Relaxed structures: P212121 Ag2GeO3(001) on R-3c MgCO3(10-14)

1 cell of Ag2GeO3(001) on 1 of MgCO3(10-14), with [100] along [1-210]; the film is strained by +4.8% and −0.7% in the plane and −2.6% along its normal. The learned potential PET-MAD placed the film on the substrate, for up to three pairs of terminations. DFT then relaxed up to 6 Å on each side of the interface, with the rest of the substrate held and the rest of the film rigid, and the same atoms of each slab alone.

The interface (20 Ag, 14 C, 10 Ge, 14 Mg and 72 O atoms), relaxed in r2SCAN+rVV10:
130
Lattice="4.619 0 0 0 7.2608 0 0 0 57.6" pbc="T T F"
O 3.023 1.506 6.809
O 1.591 5.138 6.808
O 1.045 2.322 7.43
O 3.57 5.951 7.43
C 2.345 2.317 7.485
C 2.27 5.948 7.484
Mg 4.579 0.52 7.651
Mg 0.037 4.151 7.651
O 2.932 3.18 8.274
O 1.684 6.811 8.274
O 3.963 0.828 9.563
O 0.655 4.458 9.563
O 1.279 1.653 10.269
C 4.616 1.653 10.298
Mg 2.323 3.457 10.264
C 0.002 5.283 10.298
O 3.34 5.284 10.267
Mg 2.294 7.088 10.263
O 3.982 2.472 11.051
O 0.635 6.102 11.051
O 2.954 0.133 12.255
O 1.665 3.763 12.255
O 1.021 0.952 13.012
C 2.309 0.952 13.012
Mg 0 2.768 13.012
C 2.309 4.583 13.012
O 3.598 4.583 13.012
Mg 0 6.398 13.012
O 2.954 1.772 13.77
O 1.665 5.403 13.77
O 0.644 3.071 14.969
O 3.975 6.701 14.969
C 0 0.261 15.726
O 1.289 0.261 15.726
Mg 2.309 2.076 15.726
C 0 3.891 15.726
O 3.33 3.891 15.726
Mg 2.309 5.706 15.726
O 3.975 1.081 16.484
O 0.644 4.711 16.484
O 1.665 2.379 17.683
O 2.954 6.01 17.683
Mg 0 1.384 18.441
C 2.309 3.199 18.441
O 3.598 3.199 18.441
Mg 0 5.014 18.441
O 1.021 6.829 18.441
C 2.309 6.829 18.441
O 2.954 0.389 19.198
O 1.665 4.019 19.198
O 0.636 1.719 20.429
O 3.975 5.278 20.39
Mg 2.293 0.704 21.145
C 4.609 6.109 21.127
O 3.328 2.513 21.198
C 4.614 2.524 21.205
Mg 2.305 4.309 21.223
O 1.272 6.115 21.168
O 3.951 6.946 21.845
O 0.628 3.329 21.976
O 1.7 0.926 23.111
O 2.954 4.657 23.216
Mg 4.618 7.233 23.707
C 2.312 1.756 23.899
O 3.604 1.754 23.925
Mg 4.609 3.668 24.047
C 2.362 5.507 23.991
O 1.077 5.516 24.062
O 1.64 2.544 24.631
O 3.064 6.346 24.655
O 4.15 3.732 25.961
Ag 0.444 1.657 26.53
Ag 2.747 0.131 26.755
Ge 3.15 3.851 27.326
O 1.943 5.159 27.269
O 2.522 2.289 27.808
O 0.115 7.192 28.053
Ge 0.782 5.66 28.525
O 4.193 4.37 28.711
Ag 1.061 2.151 29.319
Ag 3.065 0.182 30.138
O 1.578 5.754 30.088
Ag 2.845 3.923 30.8
O 4.206 2.02 30.853
Ag 0.204 5.789 31.797
O 1.621 0.749 32.374
Ge 0.46 2.113 32.364
O 1.239 3.629 32.616
O 3.547 6.156 33.446
Ge 2.768 0.412 33.698
O 3.928 1.778 33.686
Ag 2.509 4.002 34.272
O 1.935 0.496 35.235
Ag 0.52 5.958 35.323
Ag 0.681 2.326 35.853
O 3.885 4.128 35.938
Ag 3.309 0.37 36.902
Ge 3.053 4.044 37.474
O 1.892 5.407 37.486
O 2.273 2.527 37.725
O 4.587 0.002 38.553
O 4.199 4.381 38.8
Ge 0.742 5.744 38.809
Ag 1.003 2.161 39.379
O 1.575 5.664 40.346
Ag 2.99 0.203 40.422
O 4.246 2.03 41.042
Ag 2.83 3.832 40.968
Ag 0.204 5.789 42.013
O 1.621 0.749 42.59
Ge 0.46 2.113 42.579
O 1.239 3.629 42.832
O 3.547 6.156 43.662
Ge 2.768 0.412 43.914
O 3.928 1.778 43.902
Ag 2.509 4.002 44.488
O 1.935 0.496 45.451
Ag 0.605 5.913 45.599
Ag 0.736 2.356 46.062
O 3.935 4.146 46.166
Ag 3.363 0.292 47.04
Ge 3.191 3.998 47.758
O 2.046 5.347 47.872
O 2.522 2.43 47.985
O 0.071 7.119 48.657
Ag 0.576 1.977 49.045
O 4.403 4.227 49.064
Ge 0.878 5.64 49.214
Ag 3.122 7.198 50.214
O 1.504 5.935 50.767

The strained slab of P212121 Ag2GeO3(001) alone (20 Ag, 10 Ge and 30 O atoms), relaxed in r2SCAN+rVV10:
60
Lattice="4.619 0 0 0 7.2608 0 0 0 38.4" pbc="T T F"
O 4.12 3.559 6.726
Ag 0.499 1.75 7.338
Ag 2.849 0.343 8.15
Ge 3.246 3.912 8.137
O 2.113 5.303 8.119
O 2.464 2.491 8.8
O 0.367 0.024 8.937
Ge 0.92 5.702 9.389
O 4.312 4.443 9.514
Ag 0.998 2.236 10.26
O 1.626 5.749 11.008
Ag 3.015 0.219 11.157
Ag 2.875 3.939 11.641
O 4.167 2.031 11.804
Ag 0.202 5.803 12.727
O 1.62 0.762 13.305
Ge 0.459 2.126 13.294
O 1.238 3.643 13.547
O 3.545 6.169 14.377
Ge 2.767 0.426 14.629
O 3.927 1.791 14.617
Ag 2.508 4.015 15.203
O 1.933 0.509 16.166
Ag 0.519 5.972 16.253
Ag 0.679 2.34 16.784
O 3.884 4.141 16.868
Ag 3.308 0.383 17.833
Ge 3.051 4.057 18.405
O 1.89 5.42 18.417
O 2.272 2.54 18.655
O 4.585 0.015 19.483
O 4.197 4.394 19.731
Ge 0.74 5.758 19.74
Ag 1.002 2.175 20.31
O 1.574 5.677 21.276
Ag 2.989 0.217 21.353
Ag 2.829 3.846 21.899
O 4.245 2.044 21.973
Ag 0.202 5.803 22.943
O 1.62 0.762 23.52
Ge 0.459 2.126 23.51
O 1.238 3.643 23.763
O 3.545 6.169 24.593
Ge 2.767 0.426 24.845
O 3.927 1.791 24.832
Ag 2.508 4.015 25.418
O 1.933 0.509 26.381
Ag 0.603 5.926 26.529
Ag 0.735 2.369 26.993
O 3.934 4.159 27.097
Ag 3.362 0.306 27.971
Ge 3.19 4.012 28.689
O 2.045 5.36 28.802
O 2.521 2.444 28.916
O 0.07 7.133 29.587
Ag 0.574 1.991 29.976
O 4.402 4.24 29.995
Ge 0.877 5.654 30.145
Ag 3.121 7.212 31.145
O 1.503 5.949 31.698
